Relaxed surfaces of Zn2P2O7 (C2/c)

Miller indices refer to the conventional cell with roughly a = 6.8 Å, b = 8.3 Å, c = 9.1 Å, beta = 106.5°. A slab's termination, or an adsorbate's site, needn't be the most stable one. Unless it was free, the lattice is the bulk crystal's, which may come from another functional.

A (001) slab (14 O, 4 P and 4 Zn atoms), relaxed in r2SCAN:
22
Lattice="5.3418 0 0 -1.0417 5.2393 0 0 0 22.3708" pbc="T T F"
O 1.264 3.27 7.726
Zn -0.545 3.524 7.685
O 3.488 2.231 7.79
O 5.274 0.058 8.025
P 2.284 2.618 8.619
O 1.734 1.275 9.252
P 0.393 0.425 9.42
O 2.682 3.444 9.859
O 4.719 1.186 10.23
O -0.091 4.431 10.167
Zn 4.326 2.86 11.125
Zn 1.684 4.463 11.246
O 2.333 0.898 12.141
O 0.76 2.892 12.204
O 3.328 3.879 12.511
P 1.317 1.659 12.951
O -0.024 0.809 13.119
P 3.726 4.705 13.752
O 1.778 2.025 14.346
O -0.596 4.053 14.645
O 2.523 5.092 14.581
Zn 1.214 3.799 14.685

A (001) slab with H2O added as an adsorbate (2 H, 15 O, 4 P and 4 Zn atoms), relaxed in r2SCAN with the first 12 atoms held:
25
Lattice="5.3418 0 0 -1.0417 5.2393 0 0 0 22.3708" pbc="T T F"
Zn -0.545 3.524 6.435
O 3.488 2.231 6.54
O 1.264 3.27 6.476
O 5.274 0.058 6.775
P 2.284 2.618 7.369
O 1.734 1.275 8.002
P 0.393 0.425 8.17
O 2.682 3.444 8.609
O -0.091 4.431 8.917
O 4.719 1.186 8.98
Zn 4.326 2.86 9.875
Zn 1.684 4.463 9.996
O 2.372 0.926 10.868
O 0.761 2.888 10.94
O 3.343 3.849 11.281
P 1.339 1.666 11.679
O 0.022 0.772 11.839
P 3.738 4.701 12.498
O 1.77 2.025 13.083
O 2.523 5.117 13.298
O -0.605 4.063 13.446
Zn 1.225 3.783 13.65
H 2.478 2.36 15.151
H 3.054 3.761 15.301
O 2.247 3.249 15.46
